Relaxed surfaces of Hf5Si4 (P41212)

Miller indices refer to the conventional cell with roughly a = 7.0 Å, c = 12.8 Å. A slab's termination, or an adsorbate's site, needn't be the most stable one. Unless it was free, the lattice is the bulk crystal's, which may come from another functional.

A (110) slab (40 Hf and 32 Si atoms), relaxed in r2SCAN:
72
Lattice="9.9511 0 0 0 12.8378 0 0 0 23.4641" pbc="T T F"
Si 3.803 4.072 7.4
Si 9.441 4.287 7.378
Si 0.51 8.551 7.378
Si 6.148 8.766 7.4
Hf 4.976 6.419 7.544
Hf 1.698 6.003 7.799
Hf 8.253 6.835 7.799
Hf 6.698 3.746 7.869
Hf 3.253 9.092 7.869
Si 1.733 0.736 8.087
Si 8.218 12.101 8.087
Hf 9.245 1.704 8.357
Hf 0.706 11.133 8.357
Hf 4.218 1.673 8.505
Hf 5.733 11.165 8.505
Si 6.721 0.99 8.849
Si 3.23 11.848 8.849
Hf 1.747 3.206 9.156
Hf 8.204 9.632 9.156
Si 6.685 5.577 9.687
Si 3.266 7.261 9.687
Hf 4.251 4.795 10.032
Hf 9.24 4.826 9.997
Hf 0.711 8.012 9.997
Hf 5.7 8.043 10.032
Si 1.731 5.562 10.575
Si 8.22 7.276 10.575
Hf 4.976 0 10.913
Hf 1.7 0.367 10.93
Si 9.65 2.251 10.902
Si 0.301 10.586 10.902
Hf 8.251 12.471 10.93
Si 3.663 2.362 10.971
Hf 6.7 2.82 10.961
Hf 3.251 10.018 10.961
Si 6.288 10.476 10.971
Hf 1.725 3.599 12.503
Si 8.638 4.057 12.493
Hf 6.675 6.052 12.534
Hf 3.276 6.786 12.534
Si 1.313 8.781 12.493
Hf 8.226 9.239 12.503
Si 4.675 4.167 12.562
Hf 0 6.419 12.551
Si 5.276 8.67 12.562
Si 6.707 0.857 12.889
Si 3.244 11.981 12.889
Hf 9.226 1.624 13.432
Hf 0.725 11.214 13.432
Hf 4.264 1.593 13.467
Hf 5.687 11.245 13.467
Si 1.709 0.842 13.777
Si 8.242 11.996 13.777
Hf 6.722 3.213 14.308
Hf 3.229 9.625 14.308
Si 1.746 5.429 14.615
Si 8.205 7.409 14.615
Hf 9.194 4.746 14.959
Hf 0.757 8.092 14.959
Hf 4.269 4.714 15.107
Hf 5.682 8.123 15.107
Si 6.709 5.682 15.377
Si 3.242 7.155 15.377
Hf 1.722 2.673 15.595
Hf 8.229 10.165 15.595
Hf 6.674 0.416 15.666
Hf 3.277 12.422 15.666
Hf 0 0 15.92
Si 4.466 2.132 16.086
Si 8.779 2.347 16.064
Si 1.172 10.491 16.064
Si 5.485 10.706 16.086

A (110) slab with H added as an adsorbate (1 H, 40 Hf and 32 Si atoms), relaxed in r2SCAN with the first 45 atoms held:
73
Lattice="9.9511 0 0 0 12.8378 0 0 0 23.4641" pbc="T T F"
Si 9.441 4.287 6.128
Si 0.51 8.551 6.128
Si 3.803 4.072 6.15
Si 6.148 8.766 6.15
Hf 4.976 6.419 6.294
Hf 1.698 6.003 6.549
Hf 8.253 6.835 6.549
Hf 6.698 3.746 6.619
Hf 3.253 9.092 6.619
Si 1.733 0.736 6.837
Si 8.218 12.101 6.837
Hf 9.245 1.704 7.107
Hf 0.706 11.133 7.107
Hf 4.218 1.673 7.255
Hf 5.733 11.165 7.255
Si 6.721 0.99 7.599
Si 3.23 11.848 7.599
Hf 1.747 3.206 7.906
Hf 8.204 9.632 7.906
Si 6.685 5.577 8.437
Si 3.266 7.261 8.437
Hf 9.24 4.826 8.747
Hf 0.711 8.012 8.747
Hf 4.251 4.795 8.782
Hf 5.7 8.043 8.782
Si 1.731 5.562 9.325
Si 8.22 7.276 9.325
Hf 4.976 0 9.663
Hf 1.7 0.367 9.68
Si 9.65 2.251 9.652
Si 3.663 2.362 9.721
Hf 6.7 2.82 9.711
Hf 3.251 10.018 9.711
Si 6.288 10.476 9.721
Si 0.301 10.586 9.652
Hf 8.251 12.471 9.68
Si 8.638 4.057 11.243
Si 1.313 8.781 11.243
Hf 1.725 3.599 11.253
Si 4.675 4.167 11.312
Hf 6.675 6.052 11.284
Hf 0 6.419 11.301
Hf 3.276 6.786 11.284
Si 5.276 8.67 11.312
Hf 8.226 9.239 11.253
Si 6.704 0.86 11.642
Si 3.245 11.986 11.639
Hf 4.263 1.595 12.212
Hf 9.225 1.62 12.182
Hf 0.726 11.217 12.179
Hf 5.689 11.248 12.219
Si 1.711 0.847 12.535
Si 8.236 11.968 12.452
Hf 6.726 3.208 13.067
Hf 3.232 9.627 13.059
Si 1.751 5.434 13.368
Si 8.205 7.413 13.378
Hf 9.201 4.75 13.704
Hf 0.752 8.098 13.711
Hf 4.278 4.723 13.856
Hf 5.683 8.114 13.856
Si 6.717 5.674 14.132
Si 3.241 7.163 14.133
Hf 8.194 10.193 14.343
Hf 6.7 0.373 14.439
Hf 1.749 2.662 14.365
Hf 3.274 12.44 14.425
Hf 0.012 12.833 14.643
Si 4.508 2.129 14.825
Si 8.816 2.354 14.803
Si 1.193 10.493 14.808
Si 5.432 10.675 14.82
H 8.193 12.013 15.369

A (110) slab with N added as an adsorbate (40 Hf, 1 N and 32 Si atoms), relaxed in r2SCAN with the first 45 atoms held:
73
Lattice="9.9511 0 0 0 12.8378 0 0 0 23.4641" pbc="T T F"
Si 9.441 4.287 6.128
Si 0.51 8.551 6.128
Si 3.803 4.072 6.15
Si 6.148 8.766 6.15
Hf 4.976 6.419 6.294
Hf 1.698 6.003 6.549
Hf 8.253 6.835 6.549
Hf 6.698 3.746 6.619
Hf 3.253 9.092 6.619
Si 1.733 0.736 6.837
Si 8.218 12.101 6.837
Hf 9.245 1.704 7.107
Hf 0.706 11.133 7.107
Hf 4.218 1.673 7.255
Hf 5.733 11.165 7.255
Si 6.721 0.99 7.599
Si 3.23 11.848 7.599
Hf 1.747 3.206 7.906
Hf 8.204 9.632 7.906
Si 6.685 5.577 8.437
Si 3.266 7.261 8.437
Hf 9.24 4.826 8.747
Hf 0.711 8.012 8.747
Hf 4.251 4.795 8.782
Hf 5.7 8.043 8.782
Si 1.731 5.562 9.325
Si 8.22 7.276 9.325
Hf 4.976 0 9.663
Hf 1.7 0.367 9.68
Si 9.65 2.251 9.652
Si 3.663 2.362 9.721
Hf 6.7 2.82 9.711
Hf 3.251 10.018 9.711
Si 6.288 10.476 9.721
Si 0.301 10.586 9.652
Hf 8.251 12.471 9.68
Si 8.638 4.057 11.243
Si 1.313 8.781 11.243
Hf 1.725 3.599 11.253
Si 4.675 4.167 11.312
Hf 6.675 6.052 11.284
Hf 0 6.419 11.301
Hf 3.276 6.786 11.284
Si 5.276 8.67 11.312
Hf 8.226 9.239 11.253
Si 6.707 0.844 11.641
Si 3.245 11.977 11.637
Hf 4.265 1.594 12.214
Hf 9.234 1.606 12.195
Hf 0.73 11.236 12.204
Hf 5.678 11.239 12.221
Si 1.731 0.904 12.393
Si 8.228 11.971 12.522
Hf 6.728 3.218 13.036
Hf 3.216 9.632 13.08
Si 1.765 5.44 13.359
Si 8.195 7.397 13.371
Hf 9.215 4.73 13.71
Hf 0.748 8.057 13.684
Hf 4.296 4.765 13.854
Hf 5.67 8.11 13.856
Si 6.737 5.666 14.14
Si 3.234 7.18 14.144
Hf 8.209 10.133 14.339
Hf 6.661 0.411 14.432
Hf 1.826 2.593 14.423
Hf 3.225 12.508 14.504
Si 4.682 2.251 14.779
Si 8.694 2.327 14.776
Si 1.06 10.417 14.785
Si 5.48 10.686 14.834
Hf 0.054 0.022 14.857
N 1.798 0.838 15.42

A (110) slab with O added as an adsorbate (40 Hf, 1 O and 32 Si atoms), relaxed in r2SCAN with the first 45 atoms held:
73
Lattice="9.9511 0 0 0 12.8378 0 0 0 23.4641" pbc="T T F"
Si 9.441 4.287 6.128
Si 0.51 8.551 6.128
Si 3.803 4.072 6.15
Si 6.148 8.766 6.15
Hf 4.976 6.419 6.294
Hf 1.698 6.003 6.549
Hf 8.253 6.835 6.549
Hf 6.698 3.746 6.619
Hf 3.253 9.092 6.619
Si 1.733 0.736 6.837
Si 8.218 12.101 6.837
Hf 9.245 1.704 7.107
Hf 0.706 11.133 7.107
Hf 4.218 1.673 7.255
Hf 5.733 11.165 7.255
Si 6.721 0.99 7.599
Si 3.23 11.848 7.599
Hf 1.747 3.206 7.906
Hf 8.204 9.632 7.906
Si 6.685 5.577 8.437
Si 3.266 7.261 8.437
Hf 9.24 4.826 8.747
Hf 0.711 8.012 8.747
Hf 4.251 4.795 8.782
Hf 5.7 8.043 8.782
Si 1.731 5.562 9.325
Si 8.22 7.276 9.325
Hf 4.976 0 9.663
Hf 1.7 0.367 9.68
Si 9.65 2.251 9.652
Si 3.663 2.362 9.721
Hf 6.7 2.82 9.711
Hf 3.251 10.018 9.711
Si 6.288 10.476 9.721
Si 0.301 10.586 9.652
Hf 8.251 12.471 9.68
Si 8.638 4.057 11.243
Si 1.313 8.781 11.243
Hf 1.725 3.599 11.253
Si 4.675 4.167 11.312
Hf 6.675 6.052 11.284
Hf 0 6.419 11.301
Hf 3.276 6.786 11.284
Si 5.276 8.67 11.312
Hf 8.226 9.239 11.253
Si 6.705 0.846 11.639
Si 3.25 11.973 11.632
Hf 4.255 1.593 12.22
Hf 9.23 1.616 12.195
Hf 0.732 11.223 12.202
Hf 5.682 11.241 12.22
Si 1.724 0.889 12.39
Si 8.238 11.985 12.542
Hf 6.721 3.214 13.039
Hf 3.22 9.628 13.071
Si 1.755 5.431 13.372
Si 8.195 7.396 13.375
Hf 9.211 4.723 13.714
Hf 0.745 8.071 13.688
Hf 4.28 4.748 13.853
Hf 5.666 8.108 13.855
Si 6.726 5.665 14.135
Si 3.229 7.175 14.139
Hf 6.656 0.395 14.441
Hf 1.806 2.604 14.354
Hf 8.191 10.148 14.36
Hf 3.206 12.491 14.469
Hf 0.026 0.018 14.775
Si 4.667 2.237 14.788
Si 8.679 2.323 14.779
Si 1.071 10.435 14.796
Si 5.434 10.687 14.829
O 1.777 0.853 15.446

A (110) slab (40 Hf and 32 Si atoms), relaxed in RPBE:
72
Lattice="10.0617 0 0 0 12.9672 0 0 0 23.5524" pbc="T T F"
Si 3.839 4.118 7.403
Si 9.551 4.328 7.379
Si 0.511 8.639 7.379
Si 6.222 8.849 7.403
Hf 5.031 6.484 7.55
Hf 1.716 6.067 7.805
Hf 8.346 6.9 7.805
Hf 6.774 3.787 7.876
Hf 3.288 9.18 7.876
Si 1.754 0.747 8.077
Si 8.308 12.22 8.077
Hf 9.345 1.718 8.364
Hf 0.717 11.249 8.364
Hf 4.264 1.693 8.508
Hf 5.798 11.274 8.508
Si 6.793 1.003 8.862
Si 3.268 11.965 8.862
Hf 1.765 3.24 9.17
Hf 8.297 9.728 9.17
Si 6.758 5.633 9.714
Si 3.304 7.334 9.714
Hf 9.339 4.875 10.029
Hf 0.722 8.093 10.029
Hf 4.299 4.843 10.068
Hf 5.763 8.125 10.068
Si 1.748 5.613 10.614
Si 8.313 7.354 10.614
Hf 5.031 0 10.943
Si 9.76 2.269 10.93
Si 0.301 10.698 10.93
Hf 1.713 0.359 10.96
Si 3.692 2.376 11.001
Hf 6.776 2.855 10.997
Hf 3.286 10.113 10.997
Si 6.37 10.591 11.001
Hf 8.349 12.608 10.96
Hf 1.745 3.629 12.555
Si 8.723 4.107 12.551
Si 4.73 4.215 12.622
Hf 6.743 6.124 12.592
Hf 0 6.484 12.609
Hf 3.318 6.843 12.592
Si 5.332 8.753 12.622
Si 1.339 8.86 12.551
Hf 8.316 9.338 12.555
Si 6.779 0.871 12.938
Si 3.283 12.096 12.938
Hf 4.309 1.609 13.523
Hf 9.329 1.641 13.484
Hf 0.732 11.326 13.484
Hf 5.753 11.358 13.523
Si 1.727 0.85 13.839
Si 8.335 12.117 13.839
Hf 6.795 3.244 14.382
Hf 3.266 9.723 14.382
Si 1.763 5.481 14.691
Si 8.299 7.486 14.691
Hf 9.294 4.79 15.045
Hf 0.767 8.177 15.045
Hf 4.314 4.766 15.188
Hf 5.748 8.201 15.188
Si 6.784 5.736 15.476
Si 3.277 7.231 15.476
Hf 6.747 0.417 15.747
Hf 1.743 2.697 15.676
Hf 8.319 10.27 15.676
Hf 3.315 12.55 15.747
Hf 0 0 16.002
Si 8.87 2.366 16.15
Si 1.192 10.601 16.15
Si 4.52 2.155 16.174
Si 5.542 10.812 16.174

A (110) slab with H added as an adsorbate (1 H, 40 Hf and 32 Si atoms), relaxed in RPBE with the first 36 atoms held:
73
Lattice="10.0617 0 0 0 12.9672 0 0 0 23.5524" pbc="T T F"
Si 9.551 4.328 6.129
Si 0.511 8.639 6.129
Si 3.839 4.118 6.153
Si 6.222 8.849 6.153
Hf 5.031 6.484 6.3
Hf 6.774 3.787 6.626
Hf 1.716 6.067 6.555
Hf 8.346 6.9 6.555
Hf 3.288 9.18 6.626
Si 1.754 0.747 6.827
Si 8.308 12.22 6.827
Hf 9.345 1.718 7.114
Hf 0.717 11.249 7.114
Hf 4.264 1.693 7.258
Hf 5.798 11.274 7.258
Si 6.793 1.003 7.612
Si 3.268 11.965 7.612
Hf 1.765 3.24 7.92
Hf 8.297 9.728 7.92
Si 6.758 5.633 8.464
Si 3.304 7.334 8.464
Hf 4.299 4.843 8.818
Hf 9.339 4.875 8.779
Hf 0.722 8.093 8.779
Hf 5.763 8.125 8.818
Si 1.748 5.613 9.364
Si 8.313 7.354 9.364
Hf 5.031 0 9.693
Hf 1.713 0.359 9.71
Si 9.76 2.269 9.68
Hf 6.776 2.855 9.747
Hf 3.286 10.113 9.747
Si 0.301 10.698 9.68
Hf 8.349 12.608 9.71
Si 3.692 2.376 9.751
Si 6.37 10.591 9.751
Hf 1.747 3.629 11.309
Si 8.726 4.106 11.303
Hf 6.743 6.121 11.338
Hf 3.322 6.848 11.339
Si 1.337 8.86 11.301
Hf 8.312 9.34 11.308
Si 4.734 4.212 11.373
Hf 0 6.485 11.361
Si 5.333 8.756 11.37
Si 6.776 0.875 11.692
Si 3.284 12.101 11.688
Hf 9.328 1.637 12.236
Hf 0.734 11.329 12.233
Hf 4.306 1.611 12.269
Hf 5.756 11.363 12.277
Si 8.33 12.088 12.515
Si 1.728 0.856 12.597
Hf 6.799 3.24 13.143
Hf 3.269 9.725 13.132
Si 1.77 5.488 13.443
Si 8.297 7.491 13.452
Hf 9.304 4.796 13.791
Hf 0.761 8.185 13.796
Hf 4.324 4.774 13.939
Hf 5.747 8.193 13.937
Si 6.792 5.729 14.228
Si 3.276 7.239 14.228
Hf 1.769 2.688 14.445
Hf 8.283 10.295 14.425
Hf 6.774 0.375 14.52
Hf 3.314 12.568 14.503
Hf 0.01 12.96 14.723
Si 4.559 2.151 14.912
Si 8.909 2.374 14.89
Si 1.214 10.603 14.897
Si 5.491 10.783 14.908
H 8.282 12.133 15.465

A (110) slab with H added as an adsorbate (1 H, 40 Hf and 32 Si atoms), relaxed in RPBE with the first 36 atoms held:
73
Lattice="10.0617 0 0 0 12.9672 0 0 0 23.5524" pbc="T T F"
Si 9.551 4.328 6.129
Si 0.511 8.639 6.129
Si 3.839 4.118 6.153
Si 6.222 8.849 6.153
Hf 5.031 6.484 6.3
Hf 6.774 3.787 6.626
Hf 1.716 6.067 6.555
Hf 8.346 6.9 6.555
Hf 3.288 9.18 6.626
Si 1.754 0.747 6.827
Si 8.308 12.22 6.827
Hf 9.345 1.718 7.114
Hf 0.717 11.249 7.114
Hf 4.264 1.693 7.258
Hf 5.798 11.274 7.258
Si 6.793 1.003 7.612
Si 3.268 11.965 7.612
Hf 1.765 3.24 7.92
Hf 8.297 9.728 7.92
Si 6.758 5.633 8.464
Si 3.304 7.334 8.464
Hf 4.299 4.843 8.818
Hf 9.339 4.875 8.779
Hf 0.722 8.093 8.779
Hf 5.763 8.125 8.818
Si 1.748 5.613 9.364
Si 8.313 7.354 9.364
Hf 5.031 0 9.693
Hf 1.713 0.359 9.71
Si 9.76 2.269 9.68
Hf 6.776 2.855 9.747
Hf 3.286 10.113 9.747
Si 0.301 10.698 9.68
Hf 8.349 12.608 9.71
Si 3.692 2.376 9.751
Si 6.37 10.591 9.751
Hf 1.742 3.624 11.307
Si 8.727 4.095 11.296
Hf 6.73 6.097 11.31
Hf 3.323 6.846 11.339
Si 1.335 8.856 11.322
Hf 8.326 9.342 11.318
Si 4.717 4.209 11.372
Hf 0.003 6.481 11.362
Si 5.33 8.763 11.37
Si 6.784 0.875 11.688
Si 3.288 12.102 11.683
Hf 9.329 1.634 12.238
Hf 0.735 11.323 12.245
Hf 4.312 1.61 12.266
Hf 5.759 11.368 12.273
Si 1.733 0.866 12.58
Si 8.337 12.103 12.618
Hf 6.79 3.248 13.127
Hf 3.276 9.732 13.136
Si 8.256 7.406 13.302
Si 1.753 5.493 13.437
Hf 9.289 4.784 13.785
Hf 4.305 4.787 13.933
Hf 0.707 8.227 13.858
Hf 5.748 8.187 13.929
Si 6.786 5.733 14.24
Si 3.257 7.255 14.212
Hf 1.752 2.7 14.428
Hf 6.756 0.436 14.498
Hf 8.363 10.226 14.472
Hf 3.371 12.587 14.492
Hf 10.06 0.022 14.759
Si 4.542 2.184 14.915
Si 8.866 2.372 14.907
Si 1.334 10.721 14.877
Si 5.572 10.804 14.914
H 9.462 8.771 15.256

A (110) slab with N added as an adsorbate (40 Hf, 1 N and 32 Si atoms), relaxed in RPBE with the first 36 atoms held:
73
Lattice="10.0617 0 0 0 12.9672 0 0 0 23.5524" pbc="T T F"
Si 9.551 4.328 6.129
Si 0.511 8.639 6.129
Si 3.839 4.118 6.153
Si 6.222 8.849 6.153
Hf 5.031 6.484 6.3
Hf 6.774 3.787 6.626
Hf 1.716 6.067 6.555
Hf 8.346 6.9 6.555
Hf 3.288 9.18 6.626
Si 1.754 0.747 6.827
Si 8.308 12.22 6.827
Hf 9.345 1.718 7.114
Hf 0.717 11.249 7.114
Hf 4.264 1.693 7.258
Hf 5.798 11.274 7.258
Si 6.793 1.003 7.612
Si 3.268 11.965 7.612
Hf 1.765 3.24 7.92
Hf 8.297 9.728 7.92
Si 6.758 5.633 8.464
Si 3.304 7.334 8.464
Hf 4.299 4.843 8.818
Hf 9.339 4.875 8.779
Hf 0.722 8.093 8.779
Hf 5.763 8.125 8.818
Si 1.748 5.613 9.364
Si 8.313 7.354 9.364
Hf 5.031 0 9.693
Hf 1.713 0.359 9.71
Si 9.76 2.269 9.68
Hf 6.776 2.855 9.747
Hf 3.286 10.113 9.747
Si 0.301 10.698 9.68
Hf 8.349 12.608 9.71
Si 3.692 2.376 9.751
Si 6.37 10.591 9.751
Hf 1.737 3.629 11.293
Si 8.747 4.093 11.297
Hf 6.743 6.111 11.342
Hf 3.313 6.858 11.332
Si 1.327 8.876 11.3
Hf 8.314 9.343 11.304
Si 4.718 4.214 11.363
Hf 10.06 6.48 11.354
Si 5.322 8.761 11.37
Si 6.778 0.859 11.688
Si 3.283 12.095 11.686
Hf 4.309 1.61 12.271
Hf 9.336 1.616 12.25
Hf 0.737 11.355 12.259
Hf 5.743 11.354 12.278
Si 1.75 0.917 12.455
Si 8.319 12.088 12.579
Hf 6.801 3.251 13.101
Hf 3.25 9.733 13.155
Si 1.781 5.492 13.427
Si 8.286 7.474 13.441
Hf 9.316 4.773 13.793
Hf 0.754 8.143 13.767
Hf 4.343 4.818 13.929
Hf 5.732 8.19 13.935
Si 6.811 5.719 14.235
Si 3.267 7.256 14.234
Hf 8.296 10.235 14.418
Hf 6.732 0.414 14.509
Hf 1.855 2.622 14.496
Hf 3.257 12.643 14.587
Hf 0.059 0.029 14.943
Si 4.735 2.276 14.863
Si 8.779 2.346 14.86
Si 1.075 10.532 14.872
Si 5.537 10.796 14.922
N 1.817 0.856 15.525

A (101) slab (40 Hf and 32 Si atoms), relaxed in RPBE:
72
Lattice="7.1147 0 0 0 14.7908 0 0 0 27.4041" pbc="T T F"
Si 5.915 3.51 7.527
Si 4.432 14.505 7.627
Hf 6.805 1.061 8.098
Si 2.257 6.781 8.15
Hf 3.699 2.188 8.276
Hf 1.094 4.412 8.683
Si 5.822 10.082 8.716
Hf 4.575 5.439 8.903
Hf 6.077 12.848 9.005
Hf 1.26 10.732 9.231
Hf 7.075 7.765 9.317
Hf 3.597 8.685 9.515
Hf 2.463 13.808 9.642
Si 3.937 11.366 9.779
Si 4.891 0.347 9.939
Si 1.515 1.912 9.938
Hf 5.852 2.886 10.334
Si 3.245 3.719 10.507
Si 6.731 5.437 10.707
Hf 2.339 6.237 10.965
Si 4.988 7.197 11.173
Si 0.37 12.409 11.229
Si 1.487 8.815 11.272
Hf 7.108 0.348 11.46
Hf 6.045 10.023 11.612
Hf 4.808 13.074 11.806
Hf 3.536 1.381 12.12
Hf 1.073 3.668 12.129
Hf 2.556 11.105 12.125
Si 2.099 13.821 12.461
Hf 4.651 4.739 12.742
Hf 0.009 7.094 12.807
Si 6.09 2.399 13.088
Hf 3.581 8.106 13.348
Si 2.146 5.675 13.645
Si 1.051 9.517 13.657
Si 4.609 10.929 13.748
Si 5.703 14.77 13.759
Hf 0.024 12.34 14.056
Si 2.532 3.256 14.317
Hf 3.567 13.352 14.597
Hf 1.093 0.916 14.662
Si 5.657 6.624 14.943
Hf 4.63 1.987 15.275
Hf 7.093 4.274 15.284
Hf 6.113 9.341 15.279
Hf 1.25 7.371 15.598
Hf 2.487 10.422 15.792
Hf 3.55 5.307 15.944
Si 5.045 11.63 16.132
Si 3.927 8.036 16.175
Si 1.431 13.248 16.231
Hf 5.896 14.209 16.439
Si 3.174 0.218 16.697
Si 6.802 1.936 16.897
Hf 2.294 2.768 17.071
Si 5.072 3.743 17.466
Si 1.334 5.308 17.465
Si 0.379 9.079 17.626
Hf 6.021 6.638 17.762
Hf 0.04 11.76 17.889
Hf 3.517 12.68 18.087
Hf 4.817 9.714 18.173
Hf 2.52 7.597 18.399
Hf 1.018 0.216 18.501
Hf 4.651 1.243 18.721
Si 2.265 10.364 18.688
Hf 0.142 3.466 19.128
Hf 3.248 4.594 19.306
Si 5.814 13.665 19.254
Si 0.875 5.94 19.777
Si 2.358 2.145 19.877

A (101) slab with H added as an adsorbate (1 H, 40 Hf and 32 Si atoms), relaxed in RPBE with the first 38 atoms held:
73
Lattice="7.1147 0 0 0 14.7908 0 0 0 27.4041" pbc="T T F"
Si 5.915 3.51 6.277
Si 4.432 14.505 6.377
Hf 6.805 1.061 6.848
Si 2.257 6.781 6.9
Hf 3.699 2.188 7.026
Hf 1.094 4.412 7.433
Si 5.822 10.082 7.466
Hf 4.575 5.439 7.653
Hf 6.077 12.848 7.755
Hf 1.26 10.732 7.981
Hf 7.075 7.765 8.067
Hf 3.597 8.685 8.265
Hf 2.463 13.808 8.392
Si 3.937 11.366 8.529
Si 4.891 0.347 8.689
Si 1.515 1.912 8.688
Hf 5.852 2.886 9.084
Si 3.245 3.719 9.257
Si 6.731 5.437 9.457
Hf 2.339 6.237 9.715
Si 4.988 7.197 9.923
Si 1.487 8.815 10.022
Si 0.37 12.409 9.979
Hf 7.108 0.348 10.21
Hf 6.045 10.023 10.362
Hf 4.808 13.074 10.556
Hf 3.536 1.381 10.87
Hf 1.073 3.668 10.879
Hf 2.556 11.105 10.875
Si 2.099 13.821 11.211
Hf 4.651 4.739 11.492
Hf 0.009 7.094 11.557
Si 6.09 2.399 11.838
Hf 3.581 8.106 12.098
Si 2.146 5.675 12.395
Si 1.051 9.517 12.407
Si 4.609 10.929 12.498
Si 5.703 14.77 12.509
Hf 0.026 12.341 12.808
Si 2.531 3.26 13.07
Hf 3.569 13.355 13.344
Hf 1.092 0.92 13.411
Si 5.661 6.621 13.691
Hf 4.626 1.986 14.024
Hf 7.09 4.274 14.041
Hf 6.12 9.343 14.042
Hf 1.245 7.372 14.35
Hf 2.485 10.428 14.543
Hf 3.55 5.312 14.706
Si 3.912 8.037 14.888
Si 5.052 11.643 14.875
Si 1.432 13.255 14.975
Hf 5.898 14.216 15.185
Si 3.171 0.218 15.444
Si 6.796 1.943 15.65
Hf 2.29 2.767 15.822
Si 5.066 3.736 16.223
Si 1.322 5.319 16.212
Si 0.396 9.068 16.401
Hf 5.988 6.647 16.532
Hf 0.051 11.76 16.626
Hf 3.517 12.672 16.836
Hf 4.813 9.717 16.888
Hf 1.01 0.21 17.247
Hf 2.578 7.577 17.151
Si 2.267 10.358 17.442
Hf 4.644 1.232 17.47
H 4.629 7.825 17.768
Hf 0.143 3.473 17.878
Si 5.816 13.656 17.996
Hf 3.222 4.557 18.059
Si 0.896 5.949 18.532
Si 2.345 2.121 18.633

A (101) slab with H added as an adsorbate (1 H, 40 Hf and 32 Si atoms), relaxed in RPBE with the first 38 atoms held:
73
Lattice="7.1147 0 0 0 14.7908 0 0 0 27.4041" pbc="T T F"
Si 5.915 3.51 6.277
Si 4.432 14.505 6.377
Hf 6.805 1.061 6.848
Si 2.257 6.781 6.9
Hf 3.699 2.188 7.026
Hf 1.094 4.412 7.433
Si 5.822 10.082 7.466
Hf 4.575 5.439 7.653
Hf 6.077 12.848 7.755
Hf 1.26 10.732 7.981
Hf 7.075 7.765 8.067
Hf 3.597 8.685 8.265
Hf 2.463 13.808 8.392
Si 3.937 11.366 8.529
Si 4.891 0.347 8.689
Si 1.515 1.912 8.688
Hf 5.852 2.886 9.084
Si 3.245 3.719 9.257
Si 6.731 5.437 9.457
Hf 2.339 6.237 9.715
Si 4.988 7.197 9.923
Si 1.487 8.815 10.022
Si 0.37 12.409 9.979
Hf 7.108 0.348 10.21
Hf 6.045 10.023 10.362
Hf 4.808 13.074 10.556
Hf 3.536 1.381 10.87
Hf 1.073 3.668 10.879
Hf 2.556 11.105 10.875
Si 2.099 13.821 11.211
Hf 4.651 4.739 11.492
Hf 0.009 7.094 11.557
Si 6.09 2.399 11.838
Hf 3.581 8.106 12.098
Si 2.146 5.675 12.395
Si 1.051 9.517 12.407
Si 4.609 10.929 12.498
Si 5.703 14.77 12.509
Hf 0.024 12.34 12.805
Si 2.537 3.249 13.063
Hf 1.094 0.913 13.418
Hf 3.569 13.359 13.353
Si 5.646 6.623 13.685
Hf 4.63 1.978 14.027
Hf 7.091 4.273 14.017
Hf 6.109 9.339 14.028
Hf 1.243 7.367 14.349
Hf 2.486 10.42 14.542
Hf 3.541 5.307 14.692
Si 3.923 8.036 14.925
Si 5.043 11.63 14.88
Si 1.433 13.25 14.975
Hf 5.903 14.209 15.195
Si 3.187 0.219 15.474
Si 6.811 1.939 15.64
Hf 2.298 2.763 15.814
Si 5.082 3.76 16.181
Si 1.324 5.3 16.214
Si 0.371 9.073 16.375
Hf 6.003 6.626 16.511
Hf 0.044 11.755 16.625
Hf 3.506 12.671 16.835
Hf 4.812 9.717 16.918
Hf 2.513 7.589 17.144
Hf 1.026 0.199 17.252
Si 2.26 10.355 17.436
Hf 4.714 1.303 17.562
Hf 0.085 3.43 17.917
Hf 3.258 4.603 18.035
Si 5.804 13.64 17.981
Si 0.868 5.918 18.516
Si 2.35 2.151 18.596
H 5.888 2.256 18.847

A (101) slab with N added as an adsorbate (40 Hf, 1 N and 32 Si atoms), relaxed in RPBE with the first 38 atoms held:
73
Lattice="7.1147 0 0 0 14.7908 0 0 0 27.4041" pbc="T T F"
Si 5.915 3.51 6.277
Si 4.432 14.505 6.377
Hf 6.805 1.061 6.848
Si 2.257 6.781 6.9
Hf 3.699 2.188 7.026
Hf 1.094 4.412 7.433
Si 5.822 10.082 7.466
Hf 4.575 5.439 7.653
Hf 6.077 12.848 7.755
Hf 1.26 10.732 7.981
Hf 7.075 7.765 8.067
Hf 3.597 8.685 8.265
Hf 2.463 13.808 8.392
Si 3.937 11.366 8.529
Si 4.891 0.347 8.689
Si 1.515 1.912 8.688
Hf 5.852 2.886 9.084
Si 3.245 3.719 9.257
Si 6.731 5.437 9.457
Hf 2.339 6.237 9.715
Si 4.988 7.197 9.923
Si 1.487 8.815 10.022
Si 0.37 12.409 9.979
Hf 7.108 0.348 10.21
Hf 6.045 10.023 10.362
Hf 4.808 13.074 10.556
Hf 3.536 1.381 10.87
Hf 1.073 3.668 10.879
Hf 2.556 11.105 10.875
Si 2.099 13.821 11.211
Hf 4.651 4.739 11.492
Hf 0.009 7.094 11.557
Si 6.09 2.399 11.838
Hf 3.581 8.106 12.098
Si 2.146 5.675 12.395
Si 1.051 9.517 12.407
Si 4.609 10.929 12.498
Si 5.703 14.77 12.509
Hf 0.023 12.339 12.804
Si 2.533 3.267 13.071
Hf 3.571 13.358 13.34
Hf 1.092 0.926 13.413
Si 5.651 6.62 13.694
Hf 4.636 1.998 14.032
Hf 7.099 4.281 14.048
Hf 6.114 9.337 14.06
Hf 1.25 7.365 14.345
Hf 2.479 10.437 14.544
Hf 3.553 5.306 14.705
Si 3.881 8.046 14.838
Si 5.056 11.646 14.876
Si 1.432 13.265 14.961
Hf 5.897 14.21 15.185
Si 3.174 0.226 15.436
Si 6.804 1.93 15.657
Hf 2.296 2.764 15.825
Si 5.075 3.743 16.244
Si 1.343 5.31 16.231
Si 0.46 9.097 16.325
Hf 5.939 6.661 16.644
Hf 0.079 11.767 16.612
Hf 3.503 12.696 16.824
Hf 4.833 9.678 16.986
Hf 2.649 7.588 17.212
Hf 1.014 0.186 17.251
Si 2.277 10.368 17.425
Hf 4.655 1.22 17.47
N 4.644 7.764 17.809
Hf 0.167 3.449 17.889
Si 5.813 13.631 17.992
Hf 3.209 4.504 18.083
Si 0.903 5.932 18.558
Si 2.354 2.083 18.654
